Relaxed structures from a DFT study of interstitial Na at the quadruple Shockley stacking fault (4,4) on (0001) in SiC (P63mc); 4H polytype

They can include metastable forms, forms that only their symmetry keeps from distorting, and reference structures, such as a clean host or a free molecule. Many lattices were held, and may come from another functional. Learned potentials proposed many of the starting structures, and made any amorphous part.

A periodic cell with the fault and a point defect at one site (144 C, 1 Na and 144 Si atoms, charge +1), relaxed in r2SCAN:
289
Lattice="9.2277 -5.3276 0 0 10.6552 0 0 0 30.1986" pbc="T T T"
Si 7.709 -2.687 0.007
Si 1.536 2.664 0.007
Si 7.692 2.665 0.006
Si 0.03 5.323 0.007
Si 9.198 5.323 0.007
Si 3.065 5.355 0.007
Si 6.163 5.355 0.007
Si 1.519 7.967 0.007
Si 4.614 7.989 0.007
Na 4.614 0.886 0.931
C 7.694 -2.669 1.9
C 3.021 -0.032 1.916
C 6.207 -0.032 1.916
C 1.519 2.675 1.903
C 4.614 2.727 1.916
C 7.709 2.675 1.903
C 0.007 5.326 1.9
C 3.074 5.333 1.9
C 6.154 5.333 1.9
C 9.221 5.326 1.9
C 1.534 7.986 1.9
C 4.614 7.969 1.903
Si 6.159 -3.555 2.537
Si 9.222 -3.557 2.536
Si 1.539 4.447 2.537
Si 7.689 4.447 2.537
Si 0.006 7.099 2.536
Si 3.069 7.1 2.536
Si 4.614 -0.955 2.582
Si 7.719 -0.905 2.552
Si 3.018 1.809 2.581
Si 6.209 1.809 2.581
Si 4.614 4.473 2.552
Si 1.508 9.75 2.552
C 6.154 -3.551 4.419
C 4.614 -0.894 4.438
C 7.698 -0.893 4.428
C 0 1.774 4.418
C 3.071 1.779 4.437
C 6.157 1.779 4.437
C 1.54 4.441 4.418
C 4.614 4.449 4.428
C 7.688 4.441 4.418
C 0 7.101 4.418
C 3.074 7.104 4.418
C 1.53 9.762 4.428
Si 7.69 -4.44 5.06
Si 6.161 -1.781 5.067
Si 1.529 0.883 5.067
Si 4.614 0.888 5.062
Si 7.699 0.883 5.067
Si 0.006 3.548 5.064
Si 9.222 3.548 5.064
Si 3.076 3.562 5.067
Si 6.152 3.562 5.067
Si 1.538 6.215 5.06
Si 4.614 6.222 5.063
Si 3.067 8.874 5.067
C 7.69 -4.439 6.945
C 6.154 -1.776 6.949
C 1.537 0.887 6.949
C 4.614 0.888 6.944
C 7.692 0.887 6.948
C 0.003 3.55 6.947
C 3.077 3.554 6.948
C 6.151 3.554 6.948
C 9.225 3.55 6.948
C 1.538 6.216 6.945
C 4.614 6.219 6.947
C 3.074 8.879 6.949
Si 6.153 -3.552 7.578
Si 4.614 -0.888 7.576
Si 7.692 -0.889 7.578
Si 0 1.775 7.578
Si 3.076 1.776 7.577
Si 6.153 1.776 7.576
Si 1.539 4.44 7.578
Si 4.614 4.443 7.578
Si 7.69 4.441 7.578
Si 0.001 7.103 7.578
Si 3.075 7.104 7.578
Si 1.536 9.766 7.578
C 6.152 -3.551 9.457
C 1.538 -0.888 9.457
C 4.614 -0.887 9.455
C 7.691 -0.888 9.457
C 0 1.776 9.457
C 3.076 1.776 9.455
C 6.152 1.776 9.455
C 1.538 4.44 9.457
C 4.614 4.441 9.457
C 7.69 4.44 9.457
C 0.001 7.103 9.457
C 3.076 7.104 9.457
Si 4.614 -2.664 10.086
Si 7.69 -2.664 10.087
Si 0 0 10.087
Si 3.076 0 10.086
Si 6.152 0 10.086
Si 1.538 2.664 10.086
Si 4.614 2.664 10.086
Si 7.69 2.664 10.086
Si 0.001 5.328 10.087
Si 3.076 5.328 10.087
Si 6.152 5.328 10.087
Si 1.538 7.992 10.087
C 4.615 -2.663 11.968
C 7.691 -2.663 11.968
C 0.001 0.001 11.968
C 3.077 0.001 11.968
C 6.152 0.001 11.967
C 1.539 2.664 11.968
C 4.614 2.664 11.967
C 7.69 2.664 11.968
C 0.001 5.328 11.969
C 3.077 5.328 11.968
C 6.152 5.328 11.968
C 1.539 7.992 11.968
Si 7.69 -4.439 12.595
Si 3.077 -1.775 12.595
Si 6.153 -1.775 12.595
Si 1.539 0.888 12.595
Si 4.614 0.889 12.595
Si 7.69 0.888 12.595
Si 0.001 3.552 12.595
Si 3.077 3.552 12.595
Si 6.152 3.552 12.595
Si 1.539 6.216 12.595
Si 4.614 6.216 12.595
Si 0 8.88 12.595
C 7.691 -4.439 14.478
C 3.077 -1.775 14.478
C 6.153 -1.775 14.478
C 1.539 0.889 14.478
C 4.615 0.889 14.478
C 7.69 0.889 14.478
C 0.001 3.552 14.478
C 3.077 3.552 14.478
C 6.153 3.552 14.478
C 1.539 6.216 14.478
C 4.615 6.216 14.478
C 0.001 8.88 14.478
Si 6.153 -3.551 15.108
Si 1.539 -0.887 15.108
Si 4.615 -0.887 15.108
Si 7.691 -0.887 15.108
Si 0.001 1.776 15.108
Si 3.077 1.777 15.108
Si 6.152 1.777 15.108
Si 1.539 4.44 15.108
Si 4.615 4.44 15.108
Si 7.69 4.44 15.108
Si 0.001 7.104 15.108
Si 3.077 7.104 15.108
C 6.153 -3.551 16.999
C 1.539 -0.887 16.999
C 4.615 -0.887 16.999
C 7.691 -0.887 16.999
C 0.001 1.776 16.999
C 3.077 1.776 16.999
C 6.153 1.776 16.999
C 1.539 4.44 16.999
C 4.615 4.44 16.999
C 7.691 4.44 16.999
C 0.001 7.104 16.999
C 3.077 7.104 16.999
Si 7.691 -4.439 17.621
Si 3.077 -1.775 17.621
Si 6.153 -1.775 17.621
Si 1.539 0.888 17.621
Si 4.615 0.888 17.621
Si 7.691 0.888 17.621
Si 0.001 3.552 17.621
Si 3.077 3.552 17.621
Si 6.153 3.552 17.621
Si 1.539 6.216 17.621
Si 4.615 6.216 17.621
Si 0.001 8.88 17.621
C 7.69 -4.439 19.508
C 3.077 -1.775 19.508
C 6.153 -1.775 19.508
C 1.539 0.888 19.508
C 4.615 0.888 19.509
C 7.69 0.888 19.508
C 0.001 3.552 19.508
C 3.077 3.552 19.508
C 6.152 3.552 19.508
C 1.539 6.216 19.508
C 4.615 6.216 19.508
C 0 8.88 19.508
Si 4.615 -2.663 20.13
Si 7.691 -2.663 20.129
Si 0.001 0 20.129
Si 3.077 0 20.131
Si 6.153 0 20.13
Si 1.539 2.664 20.13
Si 4.615 2.664 20.131
Si 7.69 2.664 20.13
Si 0.001 5.328 20.13
Si 3.077 5.328 20.129
Si 6.152 5.328 20.129
Si 1.538 7.992 20.129
C 4.614 -2.663 22.021
C 7.691 -2.664 22.02
C 0 0 22.019
C 3.076 0 22.021
C 6.153 0 22.021
C 1.539 2.664 22.021
C 4.614 2.664 22.021
C 7.69 2.664 22.021
C 0.001 5.327 22.02
C 3.077 5.328 22.019
C 6.152 5.328 22.02
C 1.538 7.992 22.02
Si 6.153 -3.551 22.638
Si 1.538 -0.888 22.639
Si 4.614 -0.888 22.64
Si 7.691 -0.888 22.639
Si 0.001 1.775 22.638
Si 3.076 1.776 22.64
Si 6.152 1.776 22.64
Si 1.539 4.44 22.638
Si 4.614 4.441 22.639
Si 7.689 4.44 22.638
Si 0 7.103 22.638
Si 3.076 7.104 22.638
C 6.154 -3.55 24.529
C 4.614 -0.888 24.533
C 7.692 -0.889 24.532
C 0 1.774 24.529
C 3.076 1.776 24.533
C 6.152 1.776 24.533
C 1.54 4.441 24.529
C 4.614 4.442 24.532
C 7.688 4.441 24.529
C 0 7.101 24.529
C 3.074 7.105 24.529
C 1.536 9.766 24.532
Si 0.006 3.548 25.149
Si 9.222 3.548 25.149
Si 4.614 6.223 25.149
Si 7.69 -4.44 25.155
Si 3.075 -1.776 25.153
Si 6.153 -1.776 25.153
Si 1.537 0.887 25.153
Si 4.614 0.888 25.157
Si 7.69 0.887 25.153
Si 3.076 3.553 25.153
Si 6.152 3.553 25.153
Si 1.538 6.216 25.155
C 0.015 3.543 27.044
C 9.213 3.543 27.044
C 4.614 6.233 27.044
C 7.69 -4.44 27.056
C 3.072 -1.774 27.053
C 6.156 -1.774 27.053
C 1.537 0.883 27.053
C 4.614 0.888 27.057
C 7.691 0.883 27.053
C 3.079 3.555 27.053
C 6.148 3.554 27.053
C 1.538 6.216 27.056
Si 7.711 -0.9 27.64
Si 4.614 4.464 27.64
Si 1.517 9.755 27.64
Si 6.155 -3.547 27.673
Si 4.614 -0.89 27.668
Si 0.002 1.771 27.673
Si 3.074 1.777 27.668
Si 6.153 1.776 27.668
Si 9.225 1.771 27.673
Si 1.544 4.44 27.673
Si 7.684 4.44 27.673
Si 3.073 7.108 27.673
C 7.768 -0.933 29.529
C 4.614 4.529 29.529
C 1.46 9.722 29.529
C 6.159 -3.538 29.568
C 4.614 -0.891 29.568
C 0.008 1.762 29.568
C 3.073 1.777 29.568
C 6.154 1.777 29.568
C 9.219 1.762 29.568
C 1.554 4.438 29.568
C 7.674 4.439 29.568
C 3.069 7.117 29.568
Si 2.931 -0.084 30.123
Si 6.296 -0.084 30.123
Si 4.614 2.83 30.124

A periodic cell with the fault and a point defect at one site (144 C, 1 Na and 144 Si atoms, charge +1), relaxed in r2SCAN:
289
Lattice="9.2277 -5.3276 0 0 10.6552 0 0 0 30.1986" pbc="T T T"
Si 7.69 -2.667 0.009
Si 3.076 -0.003 0.009
Si 6.152 -0.003 0.009
Si 1.538 2.661 0.009
Si 4.614 2.661 0.009
Si 7.69 2.661 0.009
Si 0 5.325 0.009
Si 3.076 5.325 0.009
Si 6.152 5.325 0.009
Si 1.538 7.988 0.009
Si 4.614 7.988 0.009
Si 0 10.652 0.009
C 7.69 -2.667 1.9
C 3.076 -0.003 1.9
C 6.152 -0.003 1.9
C 1.538 2.66 1.9
C 4.614 2.661 1.9
C 7.69 2.66 1.9
C 0 5.324 1.9
C 3.076 5.324 1.9
C 6.152 5.324 1.9
C 1.538 7.988 1.9
C 4.614 7.988 1.9
C 0 10.652 1.9
Si 4.614 -0.891 2.521
Si 7.689 -0.891 2.521
Si 0 1.773 2.521
Si 3.076 1.773 2.521
Si 6.152 1.773 2.521
Si 1.538 4.436 2.521
Si 4.614 4.436 2.521
Si 7.69 4.436 2.521
Si 0 7.1 2.521
Si 3.076 7.1 2.521
Si 6.152 7.1 2.521
Si 1.538 9.764 2.521
C 4.613 -0.892 4.408
C 7.689 -0.892 4.408
C 0 1.772 4.408
C 3.076 1.772 4.408
C 6.152 1.772 4.408
C 1.538 4.436 4.407
C 4.614 4.436 4.408
C 7.69 4.436 4.408
C 0 7.1 4.408
C 3.075 7.1 4.408
C 6.152 7.1 4.408
C 1.538 9.764 4.408
Si 6.151 -1.78 5.034
Si 1.538 0.884 5.034
Si 4.614 0.884 5.035
Si 7.69 0.884 5.034
Si 0 3.548 5.034
Si 3.075 3.548 5.034
Si 6.152 3.548 5.034
Si 1.538 6.212 5.035
Si 4.613 6.212 5.034
Si 7.689 6.212 5.035
Si 0 8.876 5.034
Si 3.076 8.876 5.034
C 6.152 -1.78 6.929
C 1.538 0.885 6.928
C 4.614 0.884 6.93
C 7.69 0.884 6.929
C 0.001 3.547 6.928
C 3.075 3.547 6.928
C 6.151 3.548 6.929
C 1.538 6.211 6.93
C 4.613 6.212 6.929
C 7.69 6.211 6.93
C 0 8.876 6.929
C 3.076 8.876 6.929
Si 4.614 -0.892 7.547
Si 7.691 -0.893 7.545
Si 0 1.772 7.546
Si 3.076 1.772 7.546
Si 6.152 1.772 7.547
Si 1.538 4.435 7.547
Si 4.612 4.435 7.545
Si 7.689 4.435 7.547
Si 0 7.1 7.547
Si 3.076 7.1 7.547
Si 6.151 7.099 7.547
Si 1.538 9.765 7.545
C 1.538 -0.888 9.435
C 4.615 -0.892 9.439
C 7.693 -0.894 9.435
C 0 1.772 9.439
C 3.076 1.772 9.439
C 6.153 1.771 9.439
C 1.538 4.435 9.439
C 4.611 4.434 9.435
C 7.689 4.435 9.439
C 0 7.101 9.439
C 3.076 7.101 9.439
C 6.151 7.098 9.439
Si 7.69 -2.669 10.055
Si 3.077 -0.004 10.055
Si 6.158 -0.008 10.052
Si 1.538 2.659 10.059
Si 4.614 2.659 10.055
Si 7.69 2.66 10.059
Si 0.001 5.324 10.055
Si 3.075 5.324 10.055
Si 6.146 5.32 10.052
Si 1.538 7.994 10.052
Si 4.614 7.987 10.059
Si 0 10.651 10.055
C 6.167 -0.013 11.943
C 6.138 5.315 11.943
C 1.538 8.004 11.943
C 7.69 -2.673 11.952
C 3.081 -0.003 11.952
C 1.538 2.659 11.955
C 4.615 2.655 11.952
C 7.69 2.659 11.956
C 0.004 5.326 11.952
C 3.073 5.326 11.952
C 9.224 5.325 11.952
C 4.615 7.987 11.955
Si 4.635 0.871 12.542
Si 1.539 6.235 12.542
Si 7.67 6.199 12.542
Si 3.08 -1.776 12.574
Si 6.155 -1.786 12.574
Si 1.539 0.882 12.569
Si 7.696 0.884 12.574
Si -0.001 3.548 12.569
Si 3.078 3.548 12.569
Si 6.15 3.542 12.574
Si 9.225 3.552 12.574
Si 4.609 6.211 12.574
C 4.693 0.838 14.431
C 7.613 6.166 14.431
C 1.539 6.301 14.431
C 3.084 -1.766 14.47
C 6.162 -1.794 14.47
C 9.227 -1.779 14.469
C 1.539 0.881 14.469
C 7.707 0.883 14.47
C 3.079 3.549 14.469
C 6.144 3.533 14.47
C 9.222 3.562 14.47
C 4.599 6.21 14.47
Si 9.085 -3.639 15.025
Si 3.221 1.688 15.025
Si 1.539 4.601 15.025
Si 4.634 -0.916 15.107
Si 7.689 -0.891 15.107
Si 6.183 1.766 15.107
Si 9.218 1.8 15.107
Si 4.617 4.436 15.106
Si 7.672 4.411 15.107
Si 3.088 7.127 15.107
Si 6.123 7.094 15.107
Si 1.539 9.761 15.106
Na 1.54 2.659 16.031
C 9.174 -3.588 17.016
C 4.62 -0.898 17
C 7.673 -0.882 17.003
C 3.132 1.74 17.016
C 6.16 1.77 17
C 4.634 4.446 17.003
C 7.687 4.43 17
C 1.54 4.499 17.016
C -0.001 7.105 17
C 3.08 7.105 17
C 6.147 7.098 17
C 1.539 9.741 17.003
Si 6.147 -1.785 17.637
Si 7.692 0.891 17.637
Si 6.159 3.542 17.637
Si 9.222 3.544 17.637
Si 4.614 6.219 17.636
Si 3.084 8.872 17.637
Si 9.172 -1.747 17.682
Si 1.539 0.817 17.682
Si 4.645 0.866 17.652
Si 3.135 3.58 17.682
Si 1.539 6.245 17.652
Si 7.662 6.194 17.652
C 6.153 -1.782 19.519
C 9.224 -1.777 19.539
C 1.539 0.878 19.538
C 4.624 0.879 19.53
C 7.693 0.885 19.519
C 6.154 3.546 19.519
C 3.083 3.55 19.539
C 1.54 6.221 19.529
C 4.614 6.212 19.519
C 7.683 6.207 19.529
C 0 8.877 19.519
C 3.079 8.876 19.519
Si 7.682 -2.673 20.163
Si 3.086 -0.009 20.163
Si 6.159 -0.008 20.16
Si 1.54 2.659 20.159
Si 4.624 2.655 20.164
Si 7.691 2.66 20.155
Si 0.002 5.333 20.163
Si 3.078 5.333 20.163
Si 6.147 5.32 20.159
Si 9.221 5.319 20.164
Si 1.539 7.994 20.159
Si 4.615 7.987 20.155
C 7.689 -2.669 22.039
C 3.079 -0.005 22.039
C 6.156 -0.006 22.038
C 1.539 2.66 22.036
C 4.617 2.659 22.04
C 7.691 2.66 22.035
C 0.002 5.325 22.039
C 3.077 5.326 22.039
C 6.15 5.322 22.038
C 1.539 7.991 22.038
C 4.615 7.987 22.035
C -0.001 10.651 22.04
Si 4.617 -0.893 22.669
Si 7.692 -0.892 22.67
Si 0 1.772 22.669
Si 3.078 1.771 22.669
Si 6.155 1.771 22.669
Si 1.539 4.437 22.669
Si 4.614 4.435 22.67
Si 7.689 4.435 22.669
Si 0.002 7.102 22.669
Si 3.077 7.102 22.669
Si 6.151 7.098 22.669
Si 1.539 9.764 22.67
C 4.615 -0.892 24.548
C 7.691 -0.892 24.549
C 0.001 1.772 24.548
C 3.077 1.772 24.548
C 6.153 1.772 24.548
C 1.539 4.436 24.547
C 4.614 4.436 24.548
C 7.69 4.436 24.548
C 0.001 7.101 24.548
C 3.077 7.101 24.548
C 6.152 7.1 24.548
C 1.539 9.765 24.549
Si 6.153 -1.78 25.182
Si 1.539 0.885 25.183
Si 4.615 0.884 25.182
Si 7.691 0.884 25.182
Si 0.001 3.548 25.182
Si 3.077 3.548 25.182
Si 6.152 3.548 25.182
Si 1.539 6.212 25.182
Si 4.614 6.212 25.182
Si 7.69 6.212 25.182
Si 0.001 8.876 25.183
Si 3.077 8.876 25.182
C 6.152 -1.779 27.069
C 1.538 0.885 27.069
C 4.614 0.885 27.069
C 7.69 0.885 27.069
C 0.001 3.548 27.069
C 3.076 3.548 27.069
C 6.152 3.548 27.069
C 1.538 6.212 27.069
C 4.614 6.212 27.069
C 7.69 6.212 27.069
C 0 8.876 27.069
C 3.076 8.876 27.069
Si 4.614 -0.891 27.695
Si 7.69 -0.891 27.695
Si 0 1.772 27.695
Si 3.076 1.773 27.695
Si 6.152 1.772 27.695
Si 1.538 4.436 27.695
Si 4.614 4.436 27.695
Si 7.69 4.436 27.695
Si 0.001 7.1 27.695
Si 3.076 7.1 27.695
Si 6.152 7.1 27.695
Si 1.538 9.764 27.695
C 4.614 -0.891 29.577
C 7.69 -0.891 29.577
C 0 1.773 29.577
C 3.076 1.773 29.577
C 6.152 1.773 29.577
C 1.538 4.437 29.577
C 4.614 4.437 29.577
C 7.69 4.437 29.577
C 0 7.101 29.577
C 3.076 7.101 29.577
C 6.152 7.1 29.577
C 1.538 9.764 29.577

A periodic cell with the fault and a point defect at one site (144 C, 1 Na and 144 Si atoms, charge +1), relaxed in r2SCAN:
289
Lattice="9.2277 -5.3276 0 0 10.6552 0 0 0 30.1986" pbc="T T T"
Si 7.696 -2.666 0.016
Si 6.168 -0.002 0.023
Si 1.534 2.678 0.023
Si 4.62 2.678 0.023
Si 7.687 2.662 0.016
Si 0.002 5.328 0.017
Si 3.077 5.334 0.016
Si 6.153 5.328 0.017
Si 9.215 5.326 0.023
Si 1.53 7.981 0.023
Si 4.625 7.981 0.023
Si 3.077 0.001 0.242
C 4.616 -2.664 1.914
C 7.691 -2.663 1.905
C 0 0.002 1.914
C 6.155 0.002 1.914
C 1.538 2.666 1.914
C 4.616 2.666 1.914
C 7.691 2.665 1.905
C 0.001 5.329 1.905
C 3.077 5.329 1.905
C 6.153 5.329 1.905
C 1.539 7.991 1.914
C 3.077 0.001 2.029
Si 6.156 -3.553 2.541
Si 9.227 -3.549 2.544
Si 7.695 -0.888 2.541
Si 6.156 1.778 2.544
Si 9.226 1.775 2.541
Si 1.539 4.445 2.541
Si 4.616 4.445 2.541
Si 7.688 4.439 2.541
Si 3.077 7.102 2.544
Si 4.641 -0.902 2.577
Si 3.077 1.807 2.577
Si 1.513 9.753 2.577
C 6.155 -3.551 4.421
C 4.622 -0.891 4.442
C 7.693 -0.888 4.421
C 0.001 1.777 4.423
C 3.077 1.785 4.442
C 6.153 1.777 4.423
C 1.54 4.443 4.421
C 4.615 4.443 4.421
C 7.689 4.44 4.421
C -0.001 7.104 4.421
C 3.077 7.105 4.423
C 1.532 9.764 4.442
Si 7.691 -4.44 5.059
Si 6.16 -1.779 5.067
Si 1.536 0.891 5.067
Si 4.618 0.891 5.067
Si 7.691 0.888 5.059
Si 9.222 3.549 5.067
Si 0.003 3.554 5.059
Si 3.077 3.561 5.067
Si 6.152 3.554 5.059
Si 1.538 6.218 5.059
Si 4.616 6.218 5.059
Si 3.077 8.877 5.067
C 7.691 -4.439 6.945
C 3.077 -1.775 6.95
C 6.156 -1.776 6.95
C 1.538 0.89 6.95
C 4.615 0.89 6.95
C 7.69 0.888 6.945
C 0.002 3.553 6.945
C 3.077 3.557 6.95
C 6.152 3.553 6.945
C 9.225 3.551 6.95
C 1.538 6.218 6.945
C 4.616 6.218 6.945
Si 6.154 -3.552 7.575
Si 1.537 -0.887 7.575
Si 4.616 -0.887 7.575
Si 7.692 -0.887 7.575
Si 0 1.778 7.574
Si 3.077 1.779 7.575
Si 6.154 1.778 7.574
Si 1.538 4.443 7.575
Si 4.616 4.443 7.575
Si 7.689 4.441 7.575
Si 0 7.103 7.575
Si 3.077 7.104 7.574
C 6.153 -3.551 9.455
C 1.538 -0.887 9.455
C 4.615 -0.887 9.455
C 7.691 -0.887 9.455
C 0 1.777 9.455
C 3.076 1.777 9.455
C 6.153 1.777 9.455
C 1.538 4.441 9.455
C 4.615 4.441 9.455
C 7.69 4.441 9.455
C 0 7.104 9.455
C 3.076 7.104 9.455
Si 4.615 -2.663 10.082
Si 7.69 -2.663 10.082
Si 0 0.001 10.082
Si 3.076 0.001 10.082
Si 6.153 0.001 10.082
Si 1.538 2.665 10.082
Si 4.615 2.665 10.082
Si 7.69 2.665 10.082
Si 0 5.329 10.083
Si 3.076 5.329 10.083
Si 6.152 5.329 10.083
Si 1.538 7.992 10.082
C 4.614 -2.663 11.965
C 7.69 -2.663 11.965
C 0 0.001 11.965
C 3.076 0.001 11.965
C 6.152 0.001 11.965
C 1.538 2.665 11.965
C 4.614 2.665 11.965
C 7.69 2.665 11.965
C 0 5.329 11.966
C 3.076 5.329 11.966
C 6.152 5.329 11.966
C 1.538 7.992 11.965
Si 7.69 -4.439 12.59
Si 3.076 -1.775 12.59
Si 6.152 -1.775 12.59
Si 1.538 0.889 12.59
Si 4.614 0.889 12.59
Si 7.69 0.889 12.59
Si 0 3.553 12.59
Si 3.076 3.553 12.59
Si 6.152 3.553 12.59
Si 1.538 6.216 12.59
Si 4.614 6.216 12.59
Si 0 8.88 12.59
C 7.69 -4.439 14.474
C 3.076 -1.775 14.474
C 6.151 -1.775 14.474
C 1.538 0.888 14.474
C 4.613 0.888 14.474
C 7.689 0.888 14.474
C 0 3.552 14.474
C 3.076 3.552 14.474
C 6.151 3.552 14.474
C 1.538 6.216 14.474
C 4.614 6.216 14.475
C 0 8.88 14.474
Si 6.152 -3.551 15.102
Si 1.538 -0.887 15.102
Si 4.614 -0.887 15.102
Si 7.69 -0.888 15.101
Si 0 1.776 15.102
Si 3.076 1.776 15.102
Si 6.151 1.776 15.102
Si 1.538 4.44 15.102
Si 4.614 4.44 15.102
Si 7.69 4.44 15.102
Si 0 7.104 15.101
Si 3.076 7.104 15.102
C 6.152 -3.552 16.994
C 1.538 -0.888 16.994
C 4.613 -0.888 16.994
C 7.69 -0.888 16.994
C 0.001 1.776 16.994
C 3.076 1.776 16.994
C 6.151 1.775 16.994
C 1.538 4.44 16.994
C 4.613 4.44 16.994
C 7.689 4.439 16.994
C -0.001 7.104 16.994
C 3.076 7.104 16.994
Si 7.69 -4.44 17.612
Si 3.076 -1.775 17.614
Si 6.152 -1.776 17.613
Si 1.538 0.888 17.614
Si 4.613 0.888 17.614
Si 7.689 0.888 17.612
Si 0 3.551 17.612
Si 3.076 3.552 17.613
Si 6.151 3.551 17.612
Si 1.538 6.216 17.612
Si 4.613 6.216 17.612
Si 0 8.88 17.613
C 7.691 -4.44 19.5
C 3.076 -1.775 19.504
C 6.152 -1.776 19.502
C 1.539 0.887 19.504
C 4.613 0.887 19.504
C 7.689 0.888 19.5
C 0.001 3.551 19.5
C 3.076 3.551 19.502
C 6.151 3.551 19.5
C 1.538 6.216 19.5
C 4.614 6.216 19.5
C 0 8.88 19.502
Si 4.614 -2.664 20.122
Si 7.69 -2.664 20.119
Si 0 0 20.122
Si 3.076 0 20.126
Si 6.152 0 20.122
Si 1.538 2.664 20.122
Si 4.614 2.663 20.122
Si 7.69 2.664 20.119
Si 0 5.328 20.116
Si 3.076 5.328 20.119
Si 6.152 5.328 20.116
Si 1.538 7.991 20.122
C 4.614 -2.665 22.015
C 7.69 -2.663 22.01
C 0 0 22.015
C 3.076 0 22.023
C 6.152 0 22.014
C 1.538 2.664 22.015
C 4.615 2.664 22.015
C 7.691 2.664 22.009
C 0.001 5.328 22.005
C 3.076 5.327 22.01
C 6.152 5.328 22.005
C 1.538 7.991 22.015
Si 9.226 -3.55 22.63
Si 4.617 -0.89 22.634
Si 7.694 -0.887 22.624
Si 3.077 1.778 22.635
Si 6.155 1.777 22.63
Si 1.536 4.442 22.624
Si 4.617 4.442 22.624
Si 7.687 4.44 22.624
Si -0.001 7.1 22.624
Si 3.076 7.1 22.63
Si 6.154 7.1 22.624
Si 1.536 9.766 22.635
C 9.225 -3.549 24.521
C 4.622 -0.892 24.534
C 7.7 -0.887 24.516
C 3.077 1.784 24.534
C 6.157 1.779 24.52
C 9.224 1.768 24.516
C 1.534 4.448 24.516
C 4.62 4.448 24.516
C 7.682 4.441 24.516
C 3.077 7.099 24.521
C 6.157 7.096 24.516
C 1.532 9.763 24.534
Si 6.177 -1.789 25.117
Si 1.529 0.894 25.144
Si 4.625 0.894 25.144
Si 7.688 0.884 25.149
Si 9.205 3.538 25.118
Si 0.006 3.552 25.15
Si 3.077 3.58 25.117
Si 6.148 3.552 25.15
Si 1.536 6.22 25.15
Si 4.618 6.22 25.15
Si 7.693 6.211 25.15
Si 3.077 8.868 25.143
C 6.252 -1.832 27.014
C 1.52 0.9 27.036
C 4.635 0.9 27.036
C 9.131 3.496 27.014
C 3.077 3.666 27.014
C 3.077 8.857 27.036
C 7.682 0.871 27.052
C 0.021 3.553 27.052
C 6.134 3.553 27.052
C 1.529 6.233 27.052
C 4.626 6.233 27.052
C 7.7 6.199 27.052
Si 4.792 -0.989 27.603
Si 3.077 1.981 27.602
Si 1.363 9.666 27.602
Si 9.224 -3.548 27.685
Si 7.73 -0.891 27.687
Si 9.206 1.745 27.687
Si 6.158 1.779 27.685
Si 7.652 4.436 27.687
Si 1.523 4.476 27.687
Si 4.631 4.476 27.687
Si 3.077 7.099 27.685
Si 6.176 7.072 27.687
Na 3.078 0.001 28.334
C 6.161 -3.555 29.571
C 4.643 -0.903 29.595
C 7.699 -0.891 29.571
C 0.004 1.775 29.575
C 3.077 1.809 29.595
C 6.15 1.775 29.575
C 9.222 1.772 29.571
C 1.539 4.449 29.571
C 4.615 4.449 29.571
C 7.684 4.436 29.571
C 3.077 7.108 29.575
C 1.511 9.752 29.595
